Relaxed structures from a DFT study of Mo on S's site beside a vacancy of S in the same plane in free-standing monolayer 2H-MoS2

They can include metastable forms and reference structures, such as a clean host or a free molecule. Learned potentials proposed many of the starting structures, and made any amorphous part.

A slab (Mo37S70, charge +1, net moment 3 μB), relaxed in r2SCAN+rVV10:
107
Lattice="19.0338 0 0 -9.5169 16.4837 0 0 0 19" pbc="T T F"
S 0.029 1.797 7.744
S -1.589 4.672 7.734
S 15.769 1.775 7.821
S 3.219 1.82 7.912
S 1.591 4.618 7.929
S 14.238 4.592 7.923
S 0.027 7.335 7.947
S -3.206 7.361 7.908
S -7.938 15.543 7.942
S 6.36 1.846 8.034
S 12.681 1.843 8.026
S 11.081 4.584 8.046
S 12.657 7.332 8.016
S -4.775 10.088 8.005
S -1.577 10.096 7.995
S 11.083 10.07 8.046
S -6.353 12.816 8.014
S -3.162 12.826 8.015
S 0.02 12.824 8.042
S 9.506 12.802 8.032
S 4.756 15.547 8.027
S 7.944 15.543 7.956
S -4.732 15.558 7.991
S -1.565 15.575 8.036
S 9.521 1.843 8.059
S 4.741 4.606 8.057
S 7.916 4.59 8.079
S 3.183 7.297 8.075
S 6.331 7.322 8.097
S 9.492 7.325 8.074
S 1.605 10.059 8.054
S 4.759 10.053 8.093
S 7.916 10.06 8.081
S 3.183 12.807 8.069
S 6.344 12.804 8.059
S 1.599 15.57 8.052
Mo -1.574 2.802 9.152
Mo 0.013 0.07 9.441
Mo 1.526 2.717 9.367
Mo -0.084 5.448 9.416
Mo -3.141 5.494 9.381
Mo 3.155 0.009 9.497
Mo 15.914 0.036 9.503
Mo 14.346 2.78 9.501
Mo -1.596 8.216 9.495
Mo 14.276 8.237 9.538
Mo 6.343 0.003 9.574
Mo 9.529 0.006 9.606
Mo 12.718 0.016 9.589
Mo 4.729 2.746 9.56
Mo 7.927 2.749 9.617
Mo 11.121 2.758 9.604
Mo 3.118 5.45 9.606
Mo 6.322 5.487 9.643
Mo 9.516 5.495 9.628
Mo 12.707 5.496 9.561
Mo 1.567 8.202 9.589
Mo 7.921 8.237 9.647
Mo 11.099 8.241 9.605
Mo -3.174 10.985 9.56
Mo 0 10.978 9.585
Mo 3.17 10.977 9.632
Mo 6.344 10.989 9.639
Mo 9.514 10.991 9.614
Mo 12.685 10.993 9.581
Mo -4.762 13.738 9.562
Mo -1.582 13.736 9.586
Mo 1.597 13.739 9.612
Mo 4.774 13.743 9.611
Mo -7.941 13.754 9.559
Mo 7.944 13.756 9.581
Mo 4.742 8.222 9.654
S 3.048 1.829 11.025
S 16.143 1.957 10.994
S 14.412 4.592 11.034
S -3.136 7.24 11.027
S -0.085 7.21 11.048
S 6.305 1.825 11.139
S 12.78 1.872 11.111
S 1.265 4.405 11.108
S 12.721 7.319 11.124
S -1.6 10.025 11.098
S -4.748 10.056 11.116
S -6.352 12.843 11.123
S -3.181 12.814 11.123
S -0.006 12.811 11.148
S 9.527 12.853 11.143
S -4.795 15.584 11.096
S -1.594 15.569 11.143
S 4.829 15.623 11.117
S -7.97 15.66 11.052
S 8 15.679 11.063
S 9.532 1.835 11.165
S 4.7 4.538 11.161
S 7.927 4.569 11.186
S 11.146 4.586 11.156
S 3.116 7.274 11.173
S 6.332 7.312 11.209
S 9.53 7.325 11.186
S 1.557 10.036 11.157
S 4.749 10.07 11.199
S 7.938 10.083 11.192
S 11.116 10.079 11.158
S 3.181 12.829 11.174
S 6.369 12.854 11.168
S 1.614 15.585 11.157
Mo -0.39 2.59 11.266

A slab (Mo37S70, charge +1, net moment 1 μB), relaxed in r2SCAN+rVV10:
107
Lattice="19.0338 0 0 -9.5169 16.4837 0 0 0 19" pbc="T T F"
S -0.008 1.785 7.716
S 1.599 4.569 7.844
S 7.847 15.491 7.835
S 15.822 1.832 7.862
S 3.159 1.854 7.915
S -1.548 4.649 7.871
S 4.793 4.576 7.926
S 14.24 4.577 7.935
S 0.005 7.32 7.914
S 3.196 7.345 7.904
S -3.181 7.36 7.934
S -7.849 15.53 7.865
S 6.341 1.844 8.011
S 9.518 1.842 8.032
S 12.694 1.858 8.008
S 7.944 4.578 8.018
S 11.101 4.58 8.025
S 6.362 7.322 7.994
S 9.527 7.318 8.023
S 12.688 7.324 8.015
S -4.759 10.082 8.015
S -1.587 10.072 8.002
S 1.583 10.078 7.983
S 4.762 10.071 7.986
S 7.94 10.06 8.004
S 11.115 10.065 8.018
S -6.337 12.814 8.008
S -3.172 12.825 8.022
S -0.006 12.828 8.015
S 3.161 12.817 7.995
S 6.34 12.79 7.973
S 9.529 12.797 7.971
S -4.738 15.575 7.995
S -1.584 15.578 8.027
S 1.575 15.58 8.016
S 4.72 15.558 7.955
Mo -1.509 2.726 9.276
Mo 9.48 16.44 9.269
Mo 15.871 0.01 9.442
Mo 1.4 2.735 9.365
Mo 0.084 5.407 9.41
Mo 3.168 5.508 9.4
Mo 15.852 5.488 9.409
Mo 3.145 0.046 9.486
Mo 12.705 0.012 9.548
Mo 4.706 2.777 9.518
Mo 14.338 2.777 9.515
Mo 6.332 5.492 9.545
Mo -1.57 8.196 9.517
Mo 1.588 8.199 9.493
Mo 4.751 8.23 9.528
Mo 3.175 10.977 9.544
Mo 6.345 10.979 9.549
Mo 4.767 13.738 9.53
Mo 7.94 13.73 9.498
Mo -7.945 13.765 9.521
Mo 6.332 0.018 9.568
Mo 9.517 0.01 9.584
Mo 7.92 2.757 9.58
Mo 11.115 2.756 9.583
Mo 9.52 5.494 9.586
Mo 12.709 5.487 9.563
Mo -4.743 8.236 9.552
Mo 7.933 8.237 9.567
Mo 11.11 8.238 9.578
Mo -6.343 10.994 9.576
Mo -3.169 10.983 9.57
Mo 0.003 10.979 9.554
Mo 9.522 10.988 9.559
Mo -1.588 13.742 9.579
Mo 1.59 13.739 9.564
Mo -4.769 13.753 9.565
S 2.984 1.931 10.995
S 4.655 4.596 11.048
S 0.029 7.18 11.011
S 3.133 7.25 11.041
S 7.961 15.645 11.013
S -8.018 15.727 11.006
S 9.517 1.843 11.139
S 16.097 1.842 11.054
S 6.283 1.861 11.107
S 12.759 1.851 11.095
S 7.906 4.586 11.13
S 11.127 4.583 11.138
S 14.384 4.578 11.07
S -3.125 7.238 11.053
S 6.323 7.319 11.103
S 9.517 7.328 11.136
S 12.715 7.319 11.12
S -1.57 10.025 11.098
S 1.588 10.022 11.082
S -4.747 10.061 11.125
S 4.751 10.052 11.098
S 7.928 10.075 11.116
S 11.104 10.078 11.129
S -3.182 12.824 11.126
S 0.007 12.81 11.121
S 3.189 12.816 11.101
S 6.361 12.83 11.079
S 9.516 12.845 11.081
S -6.373 12.858 11.109
S -4.811 15.616 11.089
S -1.599 15.581 11.133
S 1.608 15.576 11.12
S 4.805 15.591 11.06
S -0.009 3.756 11.153
Mo -0.494 1.463 11.284

A slab (Mo37S70, charge +1, net moment 1 μB), relaxed in r2SCAN+rVV10:
107
Lattice="19.0338 0 0 -9.5169 16.4837 0 0 0 19" pbc="T T F"
S 0 1.804 7.678
S 15.841 1.844 7.822
S 3.186 1.85 7.837
S 1.581 4.597 7.828
S -7.843 15.516 7.8
S 7.84 15.511 7.79
S 6.353 1.845 7.942
S 12.684 1.851 7.942
S -1.577 4.6 7.86
S 4.788 4.594 7.883
S 14.27 4.615 7.913
S -3.194 7.314 7.928
S 0.003 7.298 7.891
S 3.188 7.349 7.888
S 6.343 12.804 7.947
S 9.52 12.808 7.936
S -4.724 15.559 7.922
S 4.715 15.556 7.907
S 9.519 1.841 7.967
S 7.943 4.59 7.967
S 11.105 4.595 7.977
S 6.357 7.335 7.962
S 9.523 7.333 7.987
S 12.686 7.333 7.987
S -1.589 10.049 7.971
S -4.762 10.064 7.986
S 1.583 10.065 7.956
S 4.763 10.077 7.961
S 7.935 10.074 7.977
S 11.106 10.071 7.987
S -6.343 12.803 7.962
S -3.17 12.805 7.972
S -0.004 12.809 7.969
S 3.164 12.811 7.958
S -1.578 15.564 7.962
S 1.572 15.566 7.957
Mo 9.509 16.458 9.199
Mo -1.484 2.707 9.293
Mo 1.458 2.735 9.295
Mo 3.167 0.037 9.409
Mo 15.857 0.029 9.396
Mo 0.018 5.389 9.386
Mo -3.152 5.478 9.44
Mo 3.172 5.499 9.38
Mo 6.34 0.011 9.497
Mo 9.517 0.006 9.519
Mo 12.692 0.01 9.49
Mo 4.723 2.776 9.454
Mo 7.925 2.757 9.517
Mo 11.112 2.756 9.52
Mo 14.319 2.773 9.456
Mo 6.333 5.496 9.504
Mo 9.518 5.5 9.538
Mo 12.705 5.496 9.531
Mo -4.749 8.228 9.538
Mo -1.576 8.174 9.49
Mo 1.583 8.194 9.474
Mo 4.751 8.236 9.503
Mo 7.93 8.247 9.535
Mo 11.104 8.246 9.548
Mo -6.345 10.993 9.54
Mo -3.17 10.972 9.533
Mo 0.001 10.967 9.519
Mo 3.171 10.978 9.516
Mo 6.344 10.994 9.524
Mo 9.517 11.003 9.53
Mo -4.766 13.747 9.508
Mo -1.588 13.733 9.524
Mo 1.586 13.734 9.517
Mo 4.762 13.745 9.493
Mo -7.947 13.765 9.475
Mo 7.943 13.76 9.467
S 3.015 1.917 10.932
S 16.012 1.892 10.936
S 7.981 15.733 10.943
S 12.742 1.848 11.04
S 6.295 1.853 11.041
S 4.669 4.58 11.009
S 14.359 4.563 11.029
S -3.128 7.246 11.043
S 0.019 7.158 10.989
S 3.139 7.249 11.016
S 6.363 12.859 11.048
S 9.512 12.869 11.049
S -4.798 15.613 11.023
S 4.793 15.605 11.013
S -7.996 15.747 10.952
S 9.517 1.838 11.074
S 0 3.696 11.132
S 7.909 4.581 11.077
S 11.115 4.576 11.085
S 6.325 7.319 11.07
S 9.511 7.328 11.1
S 12.699 7.319 11.096
S -1.575 10.014 11.065
S 1.584 10.023 11.056
S -4.751 10.067 11.093
S 4.751 10.063 11.072
S 7.926 10.087 11.087
S 11.099 10.089 11.098
S -3.182 12.824 11.076
S 0.002 12.807 11.075
S 3.183 12.823 11.064
S -6.37 12.864 11.061
S -1.598 15.578 11.069
S 1.599 15.577 11.064
Mo -0.024 1.371 11.322

A slab (Mo37S70, charge +2, net moment 2 μB), relaxed in HSE06:
107
Lattice="18.902 0 0 -9.451 16.3696 0 0 0 19" pbc="T T F"
S -0.005 1.768 7.716
S 15.706 1.815 7.847
S 1.579 4.538 7.849
S 7.79 15.375 7.818
S 3.136 1.843 7.918
S 4.757 4.545 7.921
S -1.545 4.611 7.909
S 0.005 7.262 7.908
S 3.174 7.292 7.896
S -7.797 15.421 7.865
S 4.679 15.447 7.933
S 6.296 1.833 8.004
S 9.456 1.834 8.023
S 12.615 1.858 8.006
S 7.894 4.549 8.011
S 11.037 4.557 8.032
S 14.173 4.576 7.976
S -3.18 7.262 7.971
S 6.321 7.271 7.982
S 9.467 7.269 8.022
S 12.605 7.271 8.036
S -4.73 9.996 8.028
S -1.586 9.984 8.003
S 1.569 10.009 7.965
S 4.73 9.999 7.966
S 7.89 9.988 7.992
S 11.041 9.99 8.02
S -6.298 12.722 8.01
S -3.157 12.727 8.018
S -0.013 12.734 7.998
S 3.136 12.726 7.971
S 6.297 12.696 7.953
S 9.468 12.704 7.964
S -4.709 15.465 7.991
S -1.577 15.469 8.015
S 1.561 15.473 7.997
Mo -1.508 2.666 9.274
Mo 9.403 16.322 9.255
Mo 15.752 0.001 9.415
Mo 1.381 2.719 9.361
Mo 0.081 5.399 9.41
Mo 3.147 5.474 9.393
Mo 3.121 0.047 9.477
Mo 12.616 0.01 9.524
Mo 4.674 2.761 9.508
Mo 14.251 2.757 9.517
Mo -3.132 5.448 9.483
Mo 6.289 5.457 9.529
Mo -1.559 8.119 9.518
Mo 1.577 8.15 9.476
Mo 4.72 8.176 9.506
Mo 0.003 10.898 9.533
Mo 3.152 10.901 9.516
Mo 6.299 10.902 9.523
Mo 9.454 10.911 9.546
Mo 1.576 13.641 9.536
Mo 4.73 13.639 9.5
Mo 7.882 13.628 9.476
Mo 11.006 13.67 9.514
Mo 6.287 0.016 9.552
Mo 9.452 0.009 9.561
Mo 7.867 2.739 9.563
Mo 11.042 2.738 9.573
Mo 9.455 5.458 9.577
Mo 12.622 5.454 9.583
Mo -4.714 8.174 9.578
Mo 7.878 8.181 9.551
Mo 11.031 8.182 9.581
Mo -6.303 10.916 9.574
Mo -3.15 10.901 9.565
Mo -1.579 13.643 9.559
Mo -4.739 13.655 9.555
S 15.973 1.798 11.032
S 2.971 1.919 10.977
S 4.63 4.57 11.029
S 0.049 7.149 11.006
S 3.119 7.212 11.018
S 6.31 12.737 11.046
S 4.764 15.472 11.026
S 7.889 15.527 10.985
S -7.972 15.63 10.991
S 6.244 1.847 11.085
S 9.45 1.825 11.114
S 12.668 1.83 11.075
S -0.028 3.709 11.12
S 11.036 4.546 11.129
S 14.271 4.538 11.073
S 7.849 4.555 11.108
S -3.1 7.21 11.072
S 6.278 7.272 11.078
S 9.441 7.278 11.122
S 12.611 7.274 11.131
S -4.718 10.003 11.121
S -1.555 9.952 11.079
S 1.582 9.961 11.053
S 4.717 9.986 11.066
S 7.866 10.007 11.091
S 11.018 10.013 11.118
S -3.158 12.736 11.106
S 0.008 12.719 11.089
S 3.165 12.726 11.064
S -6.333 12.772 11.094
S 9.441 12.754 11.061
S -4.776 15.507 11.07
S -1.585 15.47 11.104
S 1.596 15.464 11.087
Mo -0.486 1.407 11.284

A slab (Mo37S70, charge +2), relaxed in HSE06:
107
Lattice="18.902 0 0 -9.451 16.3696 0 0 0 19" pbc="T T F"
S -0.005 1.768 7.715
S 15.704 1.815 7.847
S 7.789 15.375 7.82
S 3.136 1.843 7.918
S 1.579 4.54 7.854
S 4.758 4.545 7.923
S -1.545 4.609 7.913
S 0.005 7.262 7.912
S 3.173 7.294 7.899
S -7.797 15.421 7.865
S 4.678 15.446 7.935
S 6.297 1.832 8.005
S 9.457 1.833 8.025
S 12.614 1.858 8.008
S 7.894 4.549 8.014
S 11.037 4.557 8.036
S 14.173 4.576 7.978
S -3.18 7.261 7.975
S 6.321 7.271 7.985
S 9.467 7.269 8.026
S 12.605 7.271 8.04
S -4.73 9.995 8.032
S -1.586 9.983 8.008
S 1.568 10.008 7.969
S 4.73 9.999 7.969
S 7.889 9.988 7.996
S 11.041 9.99 8.024
S -6.299 12.721 8.013
S -3.157 12.727 8.021
S -0.013 12.733 8.002
S 3.135 12.725 7.975
S 6.296 12.696 7.956
S 9.467 12.704 7.967
S -4.71 15.464 7.993
S -1.577 15.468 8.017
S 1.561 15.472 8
Mo -1.512 2.659 9.276
Mo 9.402 16.323 9.254
Mo 15.751 0.001 9.417
Mo 1.383 2.72 9.363
Mo 0.08 5.398 9.416
Mo 3.149 5.474 9.396
Mo 3.121 0.048 9.478
Mo 12.615 0.009 9.526
Mo 4.675 2.759 9.509
Mo 14.251 2.756 9.519
Mo -3.132 5.446 9.486
Mo 6.289 5.456 9.531
Mo -1.558 8.118 9.522
Mo 1.577 8.15 9.48
Mo 4.72 8.176 9.509
Mo 0.002 10.897 9.537
Mo 3.152 10.901 9.52
Mo 6.299 10.902 9.527
Mo 9.454 10.912 9.549
Mo 1.576 13.641 9.539
Mo 4.73 13.639 9.503
Mo 7.882 13.629 9.478
Mo 11.005 13.671 9.516
Mo 6.287 0.016 9.553
Mo 9.451 0.009 9.564
Mo 7.867 2.738 9.565
Mo 11.041 2.738 9.576
Mo 9.455 5.458 9.58
Mo 12.622 5.454 9.587
Mo -4.714 8.173 9.582
Mo 7.878 8.181 9.554
Mo 11.031 8.182 9.584
Mo -6.303 10.916 9.578
Mo -3.15 10.901 9.569
Mo -1.58 13.642 9.562
Mo -4.74 13.655 9.557
S 15.972 1.797 11.035
S 2.974 1.92 10.978
S 4.631 4.568 11.031
S 0.049 7.149 11.011
S 3.121 7.211 11.021
S 6.31 12.738 11.049
S 4.764 15.472 11.028
S 7.89 15.53 10.986
S -7.973 15.632 10.992
S 6.245 1.846 11.086
S 9.45 1.825 11.116
S 12.668 1.83 11.077
S -0.033 3.71 11.122
S 11.036 4.545 11.132
S 14.271 4.537 11.076
S 7.848 4.554 11.11
S -3.1 7.208 11.075
S 6.278 7.272 11.08
S 9.441 7.278 11.125
S 12.611 7.274 11.134
S -4.719 10.003 11.125
S -1.556 9.952 11.084
S 1.582 9.961 11.058
S 4.717 9.986 11.069
S 7.866 10.007 11.094
S 11.018 10.014 11.122
S -3.159 12.736 11.11
S 0.008 12.719 11.093
S 3.165 12.726 11.068
S -6.334 12.772 11.097
S 9.44 12.756 11.063
S -4.777 15.508 11.072
S -1.586 15.47 11.107
S 1.596 15.464 11.09
Mo -0.483 1.41 11.285

A slab (Mo37S70, charge +1, net moment 3 μB), relaxed in HSE06:
107
Lattice="18.902 0 0 -9.451 16.3696 0 0 0 19" pbc="T T F"
S 0.024 1.787 7.736
S -1.578 4.634 7.713
S 15.669 1.766 7.801
S 3.188 1.814 7.896
S 1.581 4.587 7.907
S 14.144 4.561 7.903
S -3.183 7.301 7.884
S 0.029 7.276 7.921
S -7.889 15.439 7.92
S 7.892 15.437 7.932
S 6.314 1.834 8.007
S 9.455 1.83 8.03
S 12.597 1.831 7.999
S 4.707 4.573 8.033
S 11.007 4.552 8.019
S 3.162 7.245 8.048
S 9.429 7.273 8.045
S 12.571 7.279 7.989
S -4.741 10.015 7.977
S -1.566 10.023 7.964
S 1.594 9.989 8.022
S 11.008 9.999 8.017
S -6.309 12.728 7.987
S -3.141 12.737 7.985
S 0.019 12.735 8.011
S 3.161 12.718 8.037
S 6.302 12.715 8.029
S 9.441 12.714 8.005
S 4.725 15.441 7.998
S -4.702 15.452 7.965
S -1.556 15.468 8.006
S 1.588 15.463 8.022
S 7.862 4.558 8.051
S 6.288 7.27 8.066
S 4.727 9.983 8.061
S 7.863 9.99 8.051
Mo -1.569 2.784 9.138
Mo 1.512 2.703 9.348
Mo 0.011 0.068 9.415
Mo -0.082 5.406 9.385
Mo -3.113 5.451 9.355
Mo 3.132 0.01 9.467
Mo 6.299 0.003 9.538
Mo 15.804 0.033 9.471
Mo 4.697 2.728 9.53
Mo 14.247 2.761 9.471
Mo 12.621 5.458 9.528
Mo -1.583 8.156 9.459
Mo 14.178 8.177 9.503
Mo -3.152 10.907 9.521
Mo 0.001 10.901 9.545
Mo 12.598 10.915 9.544
Mo -4.729 13.643 9.525
Mo -1.571 13.641 9.547
Mo -7.886 13.658 9.525
Mo 7.89 13.659 9.545
Mo 9.463 0.005 9.568
Mo 12.63 0.015 9.552
Mo 7.872 2.73 9.581
Mo 11.045 2.738 9.568
Mo 3.098 5.415 9.576
Mo 6.28 5.45 9.607
Mo 9.452 5.457 9.591
Mo 1.558 8.147 9.552
Mo 4.711 8.166 9.615
Mo 7.868 8.18 9.608
Mo 11.024 8.184 9.568
Mo 3.148 10.901 9.591
Mo 6.301 10.912 9.6
Mo 9.449 10.915 9.576
Mo 1.586 13.643 9.571
Mo 4.741 13.648 9.572
S 3.03 1.815 10.991
S 16.021 1.935 10.96
S 14.311 4.561 10.997
S -3.111 7.191 10.986
S -0.083 7.163 11.005
S -7.912 15.548 11.013
S 7.94 15.563 11.024
S 6.264 1.811 11.097
S 9.467 1.821 11.119
S 12.689 1.857 11.069
S 1.285 4.391 11.064
S 4.674 4.507 11.121
S 7.874 4.537 11.141
S 11.069 4.553 11.113
S 3.098 7.231 11.13
S 9.465 7.275 11.14
S 12.633 7.269 11.082
S -4.714 9.986 11.07
S -1.587 9.954 11.051
S 1.546 9.969 11.11
S 7.883 10.012 11.146
S 11.04 10.009 11.113
S -3.158 12.724 11.077
S -0.005 12.721 11.1
S 3.158 12.74 11.126
S -6.307 12.752 11.079
S 6.323 12.763 11.122
S 9.461 12.761 11.1
S -4.76 15.475 11.053
S -1.583 15.46 11.097
S 1.602 15.475 11.11
S 4.793 15.511 11.073
S 6.29 7.263 11.163
S 4.717 10.001 11.151
Mo -0.394 2.581 11.287

A slab (Mo37S70, net moment 2 μB), relaxed in HSE06:
107
Lattice="18.902 0 0 -9.451 16.3696 0 0 0 19" pbc="T T F"
S 0.016 1.782 7.754
S -1.584 4.632 7.769
S 3.204 1.788 7.941
S 15.68 1.769 7.886
S 1.582 4.628 7.92
S -3.181 7.321 7.944
S 14.14 4.547 7.974
S 0.025 7.296 7.98
S -1.564 10.037 8.038
S -7.869 15.438 7.989
S -4.69 15.446 8.036
S 7.871 15.434 8.004
S 6.317 1.831 8.084
S 9.46 1.829 8.117
S 12.607 1.829 8.088
S 11.008 4.546 8.102
S 4.708 4.57 8.097
S 7.862 4.554 8.131
S 3.163 7.255 8.115
S 6.287 7.27 8.143
S 9.428 7.269 8.125
S 12.572 7.275 8.066
S -4.74 10.022 8.051
S 1.595 9.998 8.097
S 4.726 9.985 8.14
S 7.861 9.988 8.13
S 11.008 9.997 8.094
S -6.306 12.728 8.061
S -3.136 12.741 8.064
S 0.021 12.742 8.094
S 3.159 12.721 8.119
S 6.298 12.714 8.108
S 9.44 12.711 8.075
S 4.718 15.442 8.077
S -1.551 15.469 8.091
S 1.589 15.465 8.109
Mo -1.519 2.782 9.21
Mo 1.501 2.742 9.339
Mo -0.079 5.404 9.421
Mo -3.116 5.463 9.403
Mo 15.8 0.022 9.548
Mo -0.002 0.079 9.471
Mo -1.583 8.167 9.524
Mo -6.312 16.361 9.53
Mo 6.298 0.002 9.617
Mo 12.632 0.014 9.638
Mo 4.689 2.727 9.59
Mo 14.264 2.757 9.551
Mo 3.085 5.414 9.626
Mo 12.626 5.454 9.603
Mo -4.722 8.181 9.572
Mo 1.557 8.152 9.618
Mo 11.025 8.181 9.645
Mo -6.303 10.917 9.619
Mo -3.15 10.911 9.598
Mo 0.001 10.906 9.623
Mo -4.725 13.643 9.601
Mo -1.569 13.642 9.63
Mo 7.891 13.659 9.615
Mo 11.014 13.657 9.591
Mo 9.464 0.006 9.655
Mo 7.871 2.728 9.662
Mo 11.05 2.737 9.654
Mo 6.273 5.447 9.68
Mo 9.452 5.454 9.672
Mo 4.708 8.165 9.689
Mo 7.867 8.177 9.687
Mo 3.147 10.902 9.671
Mo 6.3 10.912 9.678
Mo 9.449 10.914 9.651
Mo 1.587 13.645 9.657
Mo 4.74 13.648 9.652
S 2.983 1.822 11.019
S 16.067 1.928 11.025
S -3.106 7.192 11.049
S 1.242 4.361 11.089
S 14.331 4.564 11.068
S -0.084 7.153 11.056
S -4.713 9.985 11.144
S -1.586 9.955 11.125
S -4.762 15.474 11.128
S -7.921 15.553 11.078
S 7.945 15.567 11.1
S 6.249 1.815 11.168
S 9.467 1.824 11.204
S 12.704 1.858 11.152
Mo -0.241 2.338 11.246
S 4.653 4.502 11.181
S 7.866 4.537 11.219
S 11.075 4.555 11.194
S 3.087 7.221 11.194
S 6.284 7.259 11.238
S 9.466 7.274 11.218
S 12.641 7.268 11.154
S 1.545 9.966 11.185
S 4.715 9.998 11.228
S 7.884 10.012 11.222
S 11.041 10.009 11.187
S -3.159 12.724 11.157
S -0.005 12.721 11.183
S 3.16 12.739 11.208
S -6.311 12.756 11.15
S 6.328 12.765 11.198
S 9.463 12.766 11.169
S -1.585 15.461 11.18
S 1.603 15.476 11.197
S 4.796 15.509 11.155

A slab (Mo37S70), relaxed in HSE06:
107
Lattice="18.902 0 0 -9.451 16.3696 0 0 0 19" pbc="T T F"
S 0.065 1.753 7.738
S -1.596 4.648 7.806
S 15.639 1.762 7.862
S 3.226 1.773 7.965
S 1.532 4.601 7.992
S 14.146 4.573 8.001
S -3.196 7.326 7.98
S 0.019 7.299 8.015
S -7.864 15.435 8.026
S 7.885 15.425 8.012
S 6.327 1.827 8.102
S 9.461 1.831 8.13
S 12.601 1.84 8.091
S 4.7 4.569 8.116
S 11.007 4.556 8.121
S 3.149 7.244 8.146
S 12.569 7.283 8.1
S -4.745 10.022 8.088
S -1.57 10.043 8.063
S 1.589 9.987 8.126
S 11.007 9.999 8.129
S -6.307 12.727 8.095
S -3.138 12.74 8.091
S 0.02 12.739 8.112
S 3.156 12.711 8.134
S 6.302 12.707 8.126
S 9.447 12.709 8.104
S -4.682 15.438 8.06
S 4.711 15.431 8.074
S -1.548 15.466 8.108
S 1.587 15.464 8.118
S 7.861 4.558 8.152
S 6.282 7.27 8.169
S 9.427 7.274 8.154
S 4.722 9.977 8.163
S 7.861 9.987 8.157
Mo -1.507 2.729 9.168
Mo 1.524 2.679 9.388
Mo -3.094 5.495 9.441
Mo 15.796 0.013 9.536
Mo -0.003 0.097 9.488
Mo 14.258 2.771 9.548
Mo -0.164 5.465 9.488
Mo 6.307 -0.001 9.638
Mo 12.634 0.017 9.638
Mo 4.702 2.723 9.609
Mo 3.076 5.398 9.644
Mo 12.621 5.461 9.627
Mo -4.726 8.184 9.612
Mo -1.588 8.179 9.556
Mo -3.153 10.915 9.628
Mo -0.001 10.908 9.648
Mo -4.722 13.644 9.632
Mo -7.887 13.659 9.624
Mo 7.893 13.66 9.634
Mo -6.293 16.361 9.559
Mo 9.468 0.007 9.668
Mo 7.877 2.728 9.679
Mo 11.05 2.741 9.666
Mo 6.268 5.444 9.701
Mo 9.449 5.456 9.696
Mo 1.545 8.144 9.654
Mo 4.701 8.159 9.715
Mo 7.862 8.177 9.714
Mo 11.021 8.184 9.679
Mo -6.306 10.92 9.655
Mo 3.145 10.898 9.693
Mo 6.297 10.908 9.701
Mo 9.446 10.915 9.683
Mo -1.566 13.643 9.652
Mo 1.588 13.645 9.67
Mo 4.738 13.646 9.661
S 16.065 1.922 11
S 3.029 1.811 11.054
Mo -0.29 2.454 11.143
S 1.209 4.374 11.138
S 14.337 4.572 11.084
S -3.098 7.206 11.099
S -0.113 7.184 11.129
S -7.92 15.566 11.1
S 7.932 15.578 11.107
S 6.262 1.813 11.188
S 9.473 1.824 11.218
S 12.711 1.863 11.153
S 4.649 4.496 11.204
S 7.864 4.535 11.239
S 11.072 4.551 11.215
S 3.081 7.203 11.22
S 9.46 7.272 11.247
S 12.634 7.265 11.19
S -4.714 9.99 11.181
S -1.588 9.967 11.155
S 1.543 9.966 11.212
S 7.877 10.011 11.25
S 11.036 10.012 11.222
S -3.153 12.728 11.184
S 0.001 12.726 11.203
S 3.161 12.741 11.222
S -6.31 12.761 11.185
S 6.324 12.769 11.213
S 9.458 12.77 11.199
S -4.749 15.473 11.158
S -1.575 15.463 11.199
S 1.611 15.48 11.205
S 4.797 15.513 11.153
S 6.278 7.254 11.262
S 4.71 9.995 11.252
